Relaxed structures from a DFT study of Ta(NtBu)(NMe2)3 adsorbed on hydroxylated α-Al2O3(0001), with 15.3 bridging OH per nm²

They can include metastable forms and reference structures, such as a clean host or a free molecule. Learned potentials proposed many of the starting structures, and made any amorphous part.

The free adsorbate (C10H27N4Ta), relaxed in r2SCAN+rVV10:
42
C10H27N4Ta
Ta 0.15 0.431 0.396
C -2.228 -2.536 -0.979
C -1.058 -1.758 -1.592
C 0.136 -2.699 -1.797
C -1.485 -1.167 -2.941
N -0.69 -0.692 -0.705
H -1.934 -2.959 -0.016
H -2.541 -3.351 -1.635
H -3.078 -1.872 -0.818
H -0.125 -3.53 -2.456
H 0.463 -3.102 -0.837
H 0.971 -2.154 -2.241
H -0.66 -0.608 -3.386
H -1.784 -1.957 -3.635
H -2.328 -0.487 -2.804
C 2.388 -0.603 2.281
N 1.968 -0.2 0.956
C 2.949 -0.548 -0.054
H 3.327 -0.107 2.567
H 1.628 -0.345 3.021
H 2.561 -1.688 2.341
H 2.613 -0.229 -1.044
H 3.128 -1.632 -0.094
H 3.912 -0.057 0.145
C 1.244 3.176 -0.076
N 0.394 2.132 -0.62
C -0.208 2.538 -1.873
H 1.751 2.837 0.831
H 0.672 4.082 0.171
H 2.024 3.464 -0.795
H -0.841 1.742 -2.259
H -0.821 3.442 -1.747
H 0.561 2.77 -2.624
C -2.226 -0.016 2.375
N -0.977 0.621 2.014
C -0.621 1.686 2.935
H -2.469 -0.792 1.654
H -2.16 -0.47 3.374
H -3.05 0.711 2.4
H 0.319 2.164 2.64
H -1.393 2.466 2.974
H -0.482 1.299 3.954

A slab (Al49C10H48N4O84Ta), relaxed in r2SCAN+rVV10 with the first 35 atoms held:
196
Lattice="12.5758 0 0 -6.2879 10.891 0 0 0 31" pbc="T T F"
Al 0.001 0 5
Al 8.085 1.556 5
Al 3.594 3.112 5
Al -0.897 4.668 5
Al 7.187 6.224 5
Al 2.696 7.78 5
Al -1.796 9.335 5
O 11.002 0.59 5.137
O 1.299 1.069 5.137
O 3.871 1.453 5.137
O 6.511 2.146 5.137
O 9.383 2.625 5.137
O -0.621 3.009 5.137
O 2.019 3.702 5.137
O 4.892 4.181 5.137
O 7.464 4.565 5.137
O -2.472 5.258 5.137
O 0.401 5.737 5.137
O 2.972 6.121 5.137
O 5.612 6.814 5.137
O -4.091 7.293 5.137
O -1.519 7.677 5.137
O 1.121 8.369 5.137
O 3.994 8.848 5.137
O 6.565 9.233 5.137
O -3.37 9.925 5.137
O -0.498 10.404 5.137
O 2.074 10.789 5.137
Al 5.391 1.038 6.002
Al 0.899 2.594 6.002
Al 8.984 4.149 6.002
Al 4.492 5.705 6.002
Al 0.001 7.261 6.002
Al -4.49 8.817 6.002
Al 3.594 10.373 6.002
Al 2.696 0.52 6.28
Al 10.781 2.075 6.281
Al 6.288 3.631 6.28
Al 1.797 5.187 6.282
Al -2.693 6.742 6.28
Al 5.39 8.299 6.282
Al 0.899 9.854 6.281
O 4.275 0.065 7.279
O 6.789 0.559 7.275
O 9.602 0.933 7.285
O -0.217 1.62 7.281
O 2.295 2.114 7.278
O 5.105 2.489 7.277
O 7.868 3.177 7.279
O 10.382 3.669 7.276
O 0.611 4.042 7.282
O 3.377 4.734 7.278
O 5.89 5.228 7.276
O 8.699 5.601 7.277
O -1.114 6.287 7.281
O 1.399 6.78 7.279
O 4.208 7.158 7.281
O 6.97 7.846 7.28
O -3.093 8.338 7.276
O -0.282 8.71 7.276
O 2.481 9.401 7.28
O 4.993 9.9 7.286
O -4.774 10.27 7.282
Al 8.082 1.554 8.15
Al 3.593 3.111 8.148
Al 7.187 6.222 8.148
Al -1.792 9.332 8.148
Al 0.007 0.004 8.153
Al -0.901 4.664 8.154
Al 2.695 7.779 8.153
Al 5.386 1.037 8.61
Al 0.896 2.6 8.616
Al 8.978 4.15 8.607
Al 4.486 5.706 8.612
Al 0 7.254 8.613
Al -4.491 8.818 8.609
Al 3.595 10.379 8.616
O 8.359 0.119 9.457
O 11.2 0.485 9.5
O 1.1 0.976 9.48
O 3.867 1.677 9.46
O 6.694 2.031 9.465
O 9.192 2.522 9.461
O -0.632 3.207 9.473
O 2.21 3.596 9.459
O 4.71 4.076 9.461
O 7.461 4.79 9.46
O -2.288 5.138 9.462
O 0.214 5.619 9.467
O 2.972 6.347 9.467
O 5.797 6.701 9.467
O 8.299 7.187 9.463
O -1.521 7.9 9.456
O 1.307 8.255 9.464
O 3.811 8.751 9.471
O 6.562 9.454 9.46
O -3.188 9.812 9.465
O -0.681 10.296 9.458
Al 2.697 0.518 10.393
Al 10.757 2.08 10.393
Al 6.289 3.626 10.381
Al 1.8 5.184 10.41
Al -2.692 6.738 10.375
Al 5.391 8.292 10.378
Al 0.9 9.851 10.38
Al 12.567 0.002 10.726
Al 8.073 1.572 10.722
Al 3.574 3.135 10.713
Al -0.913 4.68 10.728
Al 7.167 6.239 10.719
Al 2.676 7.797 10.726
Al -1.818 9.356 10.717
O 9.625 1.102 11.538
O 0.626 4.23 11.545
O 6.937 0.449 11.601
H 4.84 0.613 11.62
O 2.43 2.017 11.59
O 5.111 2.655 11.567
O 7.662 3.101 11.611
O -2.025 3.544 11.612
H 8.414 3.719 11.637
O 3.183 4.654 11.624
O 6.041 5.111 11.608
O 8.708 5.763 11.566
O -1.327 6.219 11.597
O 1.543 6.679 11.601
H -0.568 6.827 11.613
O 4.222 7.328 11.568
O 6.776 7.767 11.623
O -2.939 8.223 11.613
H 7.537 8.374 11.631
O -0.275 8.88 11.56
O 2.274 9.325 11.621
H 3.019 9.949 11.633
O -4.752 10.444 11.557
O -2.201 10.888 11.603
H 0.401 2.095 11.698
H 3.933 5.271 11.651
O 5.175 9.769 11.653
O -0.365 1.495 11.808
H 7.298 0.17 12.445
H 2.773 1.754 12.447
H 6.435 4.827 12.436
H -2.519 7.919 12.422
H 5.667 9.391 12.389
H 9.873 1.265 12.466
H 5.26 2.93 12.472
H -1.679 3.33 12.484
H 0.759 4.039 12.479
H 8.878 6.035 12.468
H 1.847 6.378 12.459
H 4.372 7.59 12.476
H -0.1 9.111 12.472
H -4.732 10.806 12.458
H -0.107 5.783 13.572
H 3.355 0.222 13.748
H 8.395 2.322 13.701
H -4.549 9.164 13.799
H 2.532 10.704 13.78
H 2.281 4.702 13.958
N 1.308 0.29 14.31
N 10.197 1.356 14.278
H 4.095 10.145 14.333
Ta -0.35 1.481 14.409
H 2.791 1.772 14.443
N 0.128 3.216 14.445
H 9.638 3.38 14.384
H 6.397 9.444 14.43
C 9.629 0.033 14.488
C 2.699 0.685 14.498
C 9.185 2.391 14.459
C -5.13 9.747 14.525
C -0.311 5.61 14.627
H -1.384 5.422 14.723
C 1.988 4.682 15.011
C 0.483 4.42 15.172
H -0.069 6.517 15.188
H 8.704 2.309 15.445
H 3.074 0.377 15.486
H 2.56 3.89 15.501
H 2.264 5.634 15.474
H -4.806 9.459 15.534
H 2.945 10.813 15.506
N -0.5 0.989 16.373
H 1.514 0.433 16.689
H 10.088 1.643 16.67
C 0.155 4.252 16.66
H -0.916 4.083 16.791
H 0.69 3.399 17.076
C 0.598 0.603 17.241
C 10.941 1.281 17.232
H 0.437 5.151 17.215
H 10.637 0.385 17.792
H -5.937 10.578 17.798
H 0.8 1.379 17.995
H 11.2 2.046 17.98

A slab (Al49C10H48N4O84Ta), relaxed in r2SCAN+rVV10 with the first 35 atoms held:
196
Lattice="12.5758 0 0 -6.2879 10.891 0 0 0 31" pbc="T T F"
Al 0.001 0 5
Al 8.085 1.556 5
Al 3.594 3.112 5
Al -0.897 4.668 5
Al 7.187 6.224 5
Al 2.696 7.78 5
Al -1.796 9.335 5
O 11.002 0.59 5.137
O 1.299 1.069 5.137
O 3.871 1.453 5.137
O 6.511 2.146 5.137
O 9.383 2.625 5.137
O -0.621 3.009 5.137
O 2.019 3.702 5.137
O 4.892 4.181 5.137
O 7.464 4.565 5.137
O -2.472 5.258 5.137
O 0.401 5.737 5.137
O 2.972 6.121 5.137
O 5.612 6.814 5.137
O -4.091 7.293 5.137
O -1.519 7.677 5.137
O 1.121 8.369 5.137
O 3.994 8.848 5.137
O 6.565 9.233 5.137
O -3.37 9.925 5.137
O -0.498 10.404 5.137
O 2.074 10.789 5.137
Al 5.391 1.038 6.002
Al 0.899 2.594 6.002
Al 8.984 4.149 6.002
Al 4.492 5.705 6.002
Al 0.001 7.261 6.002
Al -4.49 8.817 6.002
Al 3.594 10.373 6.002
Al 2.697 0.519 6.281
Al 10.78 2.075 6.28
Al 6.289 3.632 6.281
Al 1.797 5.186 6.281
Al -2.694 6.743 6.281
Al 5.391 8.298 6.281
Al 0.898 9.856 6.28
O 4.274 0.067 7.279
O 6.789 0.56 7.275
O 9.6 0.933 7.277
O -0.214 1.62 7.28
O 2.297 2.118 7.279
O 5.105 2.491 7.277
O 7.87 3.178 7.279
O 10.383 3.671 7.277
O 0.614 4.046 7.28
O 3.373 4.735 7.284
O 5.888 5.228 7.278
O 8.7 5.601 7.281
O -1.113 6.288 7.28
O 1.398 6.782 7.281
O 4.206 7.155 7.281
O 6.971 7.843 7.282
O -3.089 8.337 7.281
O -0.284 8.711 7.281
O 2.479 9.401 7.279
O 4.995 9.893 7.276
O -4.771 10.266 7.278
Al 8.086 1.556 8.149
Al -0.898 4.667 8.146
Al 2.694 7.78 8.147
Al -6.282 10.886 8.148
Al 3.594 3.112 8.153
Al 7.185 6.22 8.155
Al -1.795 9.338 8.156
Al 5.386 1.043 8.611
Al 0.897 2.589 8.611
Al 8.979 4.151 8.611
Al 4.484 5.71 8.616
Al -0.001 7.263 8.61
Al -4.486 8.814 8.614
Al 3.595 10.374 8.607
O 8.366 0.13 9.453
O 11.191 0.47 9.463
O 1.122 0.958 9.462
O 3.869 1.684 9.462
O 6.695 2.039 9.46
O 9.202 2.522 9.466
O -0.626 3.223 9.459
O 2.191 3.593 9.476
O 4.698 4.081 9.466
O 7.457 4.789 9.457
O -2.282 5.144 9.468
O 0.203 5.635 9.478
O 2.959 6.349 9.475
O 5.796 6.7 9.473
O 8.301 7.185 9.471
O -1.514 7.883 9.476
O 1.305 8.266 9.467
O 3.817 8.741 9.457
O 6.571 9.451 9.463
O -3.177 9.803 9.471
O -0.685 10.302 9.456
Al 2.712 0.512 10.387
Al 10.782 2.056 10.389
Al 6.285 3.632 10.382
Al 1.778 5.185 10.399
Al -2.694 6.737 10.393
Al 5.399 8.293 10.387
Al 0.904 9.885 10.382
Al -0.007 0.012 10.715
Al 8.07 1.584 10.723
Al 3.563 3.145 10.726
Al -0.937 4.645 10.711
Al 7.181 6.241 10.734
Al 2.687 7.816 10.705
Al -1.787 9.342 10.734
O 8.729 5.767 11.548
O 6.925 0.478 11.579
H 4.842 0.59 11.643
O 9.608 1.089 11.565
O -0.409 1.537 11.607
O 2.449 2 11.611
H 0.34 2.157 11.625
O 5.105 2.676 11.571
O 7.666 3.111 11.606
O 10.523 3.53 11.614
H 8.419 3.727 11.598
O 0.602 4.239 11.587
O 3.154 4.684 11.616
O 6.039 5.12 11.606
H 3.906 5.3 11.64
O 1.485 6.73 11.61
O 4.205 7.324 11.575
O 6.766 7.764 11.632
O -2.914 8.214 11.613
O -0.238 9.004 11.609
O 2.298 9.343 11.596
O 5.151 9.777 11.607
H 3.047 9.963 11.629
O -4.758 10.431 11.572
O -2.208 10.876 11.616
O -1.325 6.149 11.699
H -0.475 6.61 11.689
H 7.518 8.38 11.659
H 0.154 8.164 11.861
H 7.193 0.119 12.427
H 2.843 1.717 12.44
H 5.544 9.498 12.437
H 9.776 1.35 12.471
H 5.271 2.92 12.481
H -1.65 3.308 12.46
H 0.602 4.484 12.523
H 6.4 4.84 12.451
H 9.011 5.815 12.472
H 1.821 6.424 12.458
H 4.359 7.601 12.478
H -2.554 7.936 12.458
H -4.602 10.713 12.474
H 2.095 3.595 13.646
H 1.448 8.614 13.646
H 8.032 4.125 13.686
H -0.859 9.674 13.772
H -0.005 2.082 13.859
H 7.524 6.599 13.92
H 9.568 3.537 14.32
N -3.236 5.621 14.449
C 8.782 4.277 14.47
H 1.675 7.066 14.507
N -0.296 7.776 14.521
C 1.136 8.016 14.51
C -1.033 9.026 14.637
C 2.061 3.704 14.73
N -0.184 4.664 14.661
C 8.299 6.61 14.7
H -3.864 7.622 14.716
H -2.112 8.842 14.696
Ta -1.295 6.085 14.81
C 0.028 2.251 14.937
H 2.505 4.67 14.985
H 2.679 2.92 15.179
H -0.989 2.182 15.332
C 0.625 3.624 15.265
H 0.623 1.452 15.393
H 8.294 4.069 15.434
H 1.436 8.562 15.418
H -0.747 9.56 15.555
H 7.812 6.435 15.67
C 0.655 3.81 16.788
N -1.569 6.412 16.764
H 1.071 4.787 17.041
H 9.416 5.045 16.965
H 0.037 7.745 17.029
H -0.355 3.752 17.196
H 1.268 3.037 17.259
C -2.5 5.655 17.579
C -0.674 7.168 17.618
H -3.12 6.33 18.186
H -1.973 4.988 18.279
H -0.105 6.506 18.288
H -1.241 7.861 18.255

A slab (Al49C10H48N4O84Ta), relaxed in r2SCAN+rVV10 with the first 35 atoms held:
196
Lattice="12.5758 0 0 -6.2879 10.891 0 0 0 31" pbc="T T F"
Al 0.001 0 5
Al 8.085 1.556 5
Al 3.594 3.112 5
Al -0.897 4.668 5
Al 7.187 6.224 5
Al 2.696 7.78 5
Al -1.796 9.335 5
O 11.002 0.59 5.137
O 1.299 1.069 5.137
O 3.871 1.453 5.137
O 6.511 2.146 5.137
O 9.383 2.625 5.137
O -0.621 3.009 5.137
O 2.019 3.702 5.137
O 4.892 4.181 5.137
O 7.464 4.565 5.137
O -2.472 5.258 5.137
O 0.401 5.737 5.137
O 2.972 6.121 5.137
O 5.612 6.814 5.137
O -4.091 7.293 5.137
O -1.519 7.677 5.137
O 1.121 8.369 5.137
O 3.994 8.848 5.137
O 6.565 9.233 5.137
O -3.37 9.925 5.137
O -0.498 10.404 5.137
O 2.074 10.789 5.137
Al 5.391 1.038 6.002
Al 0.899 2.594 6.002
Al 8.984 4.149 6.002
Al 4.492 5.705 6.002
Al 0.001 7.261 6.002
Al -4.49 8.817 6.002
Al 3.594 10.373 6.002
Al 2.695 0.519 6.28
Al 10.78 2.075 6.282
Al 6.289 3.631 6.281
Al 1.797 5.187 6.281
Al -2.694 6.742 6.28
Al 5.39 8.299 6.281
Al 0.899 9.854 6.281
O 4.276 0.065 7.28
O 6.79 0.56 7.279
O 9.598 0.933 7.28
O -0.217 1.621 7.281
O 2.297 2.114 7.276
O 5.107 2.489 7.278
O 7.869 3.177 7.283
O 10.381 3.671 7.279
O 0.613 4.044 7.28
O 3.378 4.733 7.279
O 5.891 5.227 7.277
O 8.7 5.601 7.278
O -1.115 6.288 7.282
O 1.399 6.782 7.278
O 4.208 7.156 7.278
O 6.97 7.845 7.279
O -3.092 8.338 7.277
O -0.283 8.711 7.278
O 2.478 9.401 7.28
O 4.992 9.895 7.279
O -4.775 10.268 7.279
Al 3.593 3.109 8.148
Al 7.189 6.223 8.146
Al 2.696 7.779 8.149
Al -1.795 9.334 8.149
Al 0 0 8.153
Al 8.088 1.555 8.155
Al -0.899 4.664 8.154
Al 5.39 1.039 8.61
Al 0.891 2.594 8.614
Al 8.982 4.147 8.614
Al 4.488 5.705 8.61
Al -0.004 7.258 8.61
Al -4.494 8.82 8.609
Al 3.593 10.376 8.613
O 8.361 0.121 9.465
O 11.183 0.478 9.477
O 1.112 0.964 9.464
O 3.873 1.676 9.461
O 6.695 2.034 9.472
O 9.197 2.52 9.474
O -0.63 3.23 9.467
O 2.207 3.588 9.461
O 4.707 4.077 9.465
O 7.463 4.79 9.464
O -2.292 5.147 9.472
O 0.213 5.629 9.466
O 2.97 6.342 9.463
O 5.794 6.702 9.465
O 8.298 7.192 9.463
O -1.521 7.9 9.464
O 1.303 8.254 9.466
O 3.805 8.742 9.463
O 6.562 9.456 9.461
O -3.184 9.812 9.466
O -0.684 10.299 9.464
Al 2.697 0.518 10.382
Al 10.778 2.072 10.42
Al 6.29 3.63 10.386
Al 1.797 5.181 10.384
Al -2.695 6.741 10.383
Al 5.388 8.299 10.382
Al 0.9 9.852 10.379
Al 12.556 0.02 10.724
Al 8.068 1.576 10.728
Al 3.574 3.131 10.716
Al -0.919 4.679 10.726
Al 7.159 6.246 10.711
Al 2.671 7.794 10.72
Al -1.817 9.357 10.72
O 0.631 4.198 11.547
O 6.931 0.443 11.604
O 9.597 1.113 11.594
O -0.418 1.534 11.637
O 2.454 1.997 11.601
O 5.113 2.659 11.574
O 7.662 3.103 11.633
O -2.046 3.565 11.619
O 3.171 4.651 11.629
O 6.04 5.113 11.611
H 3.923 5.267 11.65
O 8.693 5.785 11.579
O -1.311 6.213 11.621
O 1.546 6.663 11.611
H -0.555 6.826 11.631
O 4.213 7.321 11.566
O 6.761 7.766 11.627
O -2.935 8.222 11.619
H 7.508 8.389 11.645
O -0.275 8.878 11.567
O 2.274 9.322 11.616
O 5.139 9.775 11.607
H 3.031 9.934 11.628
O -4.76 10.43 11.556
O -2.216 10.876 11.629
H 4.825 0.6 11.651
H 0.325 2.161 11.655
H 8.425 3.707 11.654
H 7.319 0.15 12.432
H 2.855 1.702 12.422
H 6.456 4.824 12.426
H 1.939 6.364 12.434
H -2.509 7.935 12.431
H 5.531 9.473 12.43
H 9.744 1.37 12.511
H 5.253 2.955 12.473
H -1.725 3.344 12.502
H 0.82 4.37 12.469
H 8.782 6.151 12.459
H 4.382 7.579 12.472
H -0.109 9.144 12.471
H -4.581 10.664 12.466
H -2.298 5.612 13.654
H 2.506 10.477 13.718
H 7.511 1.82 13.886
H -0.046 5.461 13.904
H 6.424 10.534 13.926
H 1.495 1.8 13.968
H 9.134 4.555 14.482
H 4.068 10.395 14.524
C -2.486 5.078 14.592
C 3.048 10.76 14.628
H 2.827 0.878 14.718
H -4.801 9.668 14.703
N 9.339 1.307 14.838
N -1.397 4.14 14.832
H 0.702 4.109 14.809
C -0.118 4.828 14.801
C 1.925 1.466 14.915
C 7.982 1.835 14.877
C -5.709 10.252 14.884
H 7.972 2.882 15.202
H -2.583 5.816 15.404
H 6.154 9.626 15.425
H 2.208 2.348 15.493
H 2.572 10.238 15.472
H 7.354 1.27 15.581
C 0.881 0.639 15.675
Ta 10.777 2.389 15.729
H 0.007 5.494 15.668
N -0.325 1.406 15.787
H 8.812 4.104 16.983
H -3.957 10.596 16.996
C 1.405 0.281 17.069
H 1.604 1.189 17.642
N 10.284 2.731 17.626
H -5.621 10.576 17.609
C 9.214 3.67 17.905
H 8.379 3.191 18.435
H 9.567 4.506 18.525
H 11.659 1.504 18.608
C 10.853 2.195 18.845
H 10.095 1.66 19.435
H -1.322 2.997 19.482

A slab (Al49C10H48N4O84Ta), relaxed in r2SCAN+rVV10 with the first 35 atoms held:
196
Lattice="12.5758 0 0 -6.2879 10.891 0 0 0 31" pbc="T T F"
Al 0.001 0 5
Al 8.085 1.556 5
Al 3.594 3.112 5
Al -0.897 4.668 5
Al 7.187 6.224 5
Al 2.696 7.78 5
Al -1.796 9.335 5
O 11.002 0.59 5.137
O 1.299 1.069 5.137
O 3.871 1.453 5.137
O 6.511 2.146 5.137
O 9.383 2.625 5.137
O -0.621 3.009 5.137
O 2.019 3.702 5.137
O 4.892 4.181 5.137
O 7.464 4.565 5.137
O -2.472 5.258 5.137
O 0.401 5.737 5.137
O 2.972 6.121 5.137
O 5.612 6.814 5.137
O -4.091 7.293 5.137
O -1.519 7.677 5.137
O 1.121 8.369 5.137
O 3.994 8.848 5.137
O 6.565 9.233 5.137
O -3.37 9.925 5.137
O -0.498 10.404 5.137
O 2.074 10.789 5.137
Al 5.391 1.038 6.002
Al 0.899 2.594 6.002
Al 8.984 4.149 6.002
Al 4.492 5.705 6.002
Al 0.001 7.261 6.002
Al -4.49 8.817 6.002
Al 3.594 10.373 6.002
Al 2.696 0.52 6.28
Al 10.78 2.075 6.281
Al 6.289 3.631 6.281
Al 1.797 5.187 6.282
Al -2.694 6.742 6.281
Al 5.39 8.298 6.281
Al 0.899 9.854 6.28
O 4.275 0.066 7.279
O 6.789 0.559 7.277
O 9.598 0.932 7.278
O -0.217 1.622 7.28
O 2.297 2.116 7.279
O 5.106 2.489 7.279
O 7.869 3.177 7.279
O 10.383 3.672 7.28
O 0.615 4.045 7.28
O 3.376 4.733 7.281
O 5.89 5.226 7.276
O 8.701 5.601 7.278
O -1.114 6.289 7.283
O 1.398 6.783 7.28
O 4.207 7.155 7.28
O 6.971 7.845 7.28
O -3.092 8.338 7.278
O -0.283 8.712 7.278
O 2.478 9.4 7.282
O 4.992 9.893 7.278
O -4.775 10.268 7.278
Al 0.001 0 8.149
Al 8.086 1.554 8.149
Al 7.187 6.221 8.148
Al -1.793 9.334 8.146
Al 3.594 3.112 8.153
Al -0.894 4.667 8.155
Al 2.695 7.776 8.154
Al 5.387 1.041 8.609
Al 0.899 2.597 8.614
Al 8.984 4.151 8.61
Al 4.485 5.706 8.614
Al -0.001 7.259 8.614
Al -4.494 8.817 8.61
Al 3.59 10.37 8.61
O 8.36 0.12 9.464
O 11.184 0.475 9.466
O 1.111 0.963 9.463
O 3.868 1.676 9.461
O 6.698 2.033 9.465
O 9.198 2.519 9.464
O -0.621 3.233 9.465
O 2.201 3.59 9.477
O 4.705 4.076 9.464
O 7.466 4.787 9.46
O -2.287 5.146 9.473
O 0.215 5.632 9.475
O 2.964 6.342 9.468
O 5.8 6.7 9.462
O 8.301 7.188 9.466
O -1.52 7.902 9.464
O 1.301 8.259 9.472
O 3.806 8.741 9.466
O 6.563 9.454 9.463
O -3.188 9.814 9.465
O -0.685 10.303 9.463
Al 2.693 0.52 10.383
Al 10.781 2.073 10.379
Al 6.291 3.63 10.381
Al 1.796 5.184 10.42
Al -2.692 6.741 10.387
Al 5.391 8.293 10.385
Al 0.898 9.853 10.384
Al 12.553 0.014 10.72
Al 8.065 1.577 10.719
Al 3.574 3.132 10.725
Al -0.914 4.688 10.729
Al 7.167 6.243 10.717
Al 2.675 7.792 10.726
Al -1.824 9.358 10.711
O 4.225 7.311 11.548
O 6.946 0.443 11.619
H 4.814 0.61 11.643
O 9.607 1.099 11.568
O -0.42 1.543 11.616
O 2.446 1.996 11.608
H 0.337 2.154 11.626
O 5.122 2.649 11.554
O 7.665 3.096 11.629
O -2.049 3.554 11.607
O 0.615 4.225 11.595
O 3.176 4.646 11.637
O 6.047 5.108 11.601
O 8.706 5.77 11.573
O -1.321 6.215 11.634
O 1.548 6.677 11.62
O 6.765 7.762 11.629
O -2.944 8.225 11.61
O -0.29 8.898 11.58
O 2.282 9.325 11.621
O 5.14 9.775 11.611
H 3.038 9.938 11.631
O -4.769 10.433 11.567
O -2.221 10.878 11.627
H 8.418 3.711 11.652
H 3.919 5.272 11.656
H -0.558 6.819 11.655
H 7.517 8.378 11.65
H 7.373 0.156 12.431
H 2.841 1.696 12.431
H -1.653 3.257 12.43
H 6.448 4.813 12.422
H -2.528 7.936 12.427
H 5.533 9.476 12.434
H 9.77 1.369 12.471
H 5.306 2.878 12.464
H 0.765 4.482 12.511
H 8.849 6.061 12.473
H 1.871 6.456 12.502
H 4.412 7.484 12.47
H -0.203 9.267 12.458
H -4.602 10.694 12.472
H 1.274 8.701 13.644
H -0.123 2.669 13.722
H 3.817 2.787 13.937
H -1.441 4.88 13.907
H 3.529 8.591 13.899
H 5.138 4.98 13.998
H 1.457 2.618 14.497
H 0.146 7.63 14.477
C 0.431 2.958 14.621
C 1.092 8.172 14.587
H 5.185 1.952 14.717
H 6.481 4.079 14.754
N 0.405 4.396 14.84
N 2.198 7.256 14.838
H 4.297 7.265 14.825
C 3.464 7.969 14.803
C 4.263 2.514 14.896
C 5.565 4.648 14.947
C -0.962 4.894 14.895
H -0.992 5.937 15.231
H 3.563 1.869 15.431
H 0.979 8.914 15.392
H -0.016 2.421 15.471
H 5.825 5.532 15.534
H -1.573 4.309 15.597
C 4.532 3.796 15.694
Ta 1.822 5.5 15.736
H 3.571 8.648 15.663
N 3.308 4.537 15.798
H 5.99 2.889 17.025
H -0.167 7.194 16.993
C 5.051 3.444 17.091
H 4.322 2.829 17.622
N 1.315 5.83 17.631
H 5.224 4.353 17.669
C 0.236 6.758 17.913
H -0.596 6.269 18.44
H 0.581 7.594 18.538
H 2.695 4.606 18.61
C 1.885 5.293 18.848
H 1.13 4.753 19.437
H 2.283 6.095 19.487

The free adsorbate (C10H27N4Ta), relaxed in r2SCAN+rVV10:
42
C10H27N4Ta
Ta -0.092 -0.591 -0.095
C 2.044 2.832 -0.433
C 0.614 2.522 0.027
C 0.478 2.824 1.525
C -0.377 3.385 -0.764
N 0.335 1.137 -0.217
H 2.758 2.224 0.125
H 2.286 3.886 -0.274
H 2.154 2.606 -1.495
H 0.705 3.872 1.738
H 1.163 2.194 2.096
H -0.539 2.614 1.859
H -1.4 3.168 -0.449
H -0.183 4.448 -0.605
H -0.293 3.172 -1.831
C 0.515 -2.168 2.509
N -0.322 -1.23 1.791
C -1.251 -0.547 2.67
H -0.091 -2.945 2.998
H 1.214 -2.659 1.83
H 1.102 -1.67 3.294
H -1.875 0.15 2.105
H -0.73 0.026 3.45
H -1.92 -1.262 3.17
C -2.573 -2.055 -0.901
N -1.85 -0.8 -1.015
C -2.551 0.139 -1.866
H -2.077 -2.732 -0.201
H -2.659 -2.567 -1.87
H -3.593 -1.889 -0.524
H -1.99 1.069 -1.938
H -2.687 -0.265 -2.879
H -3.552 0.363 -1.47
C 2.629 -1.174 -1.517
N 1.38 -1.618 -0.933
C 1.135 -3.028 -1.176
H 2.767 -0.111 -1.332
H 3.478 -1.721 -1.085
H 2.645 -1.348 -2.602
H 0.183 -3.344 -0.738
H 1.099 -3.257 -2.25
H 1.921 -3.65 -0.727
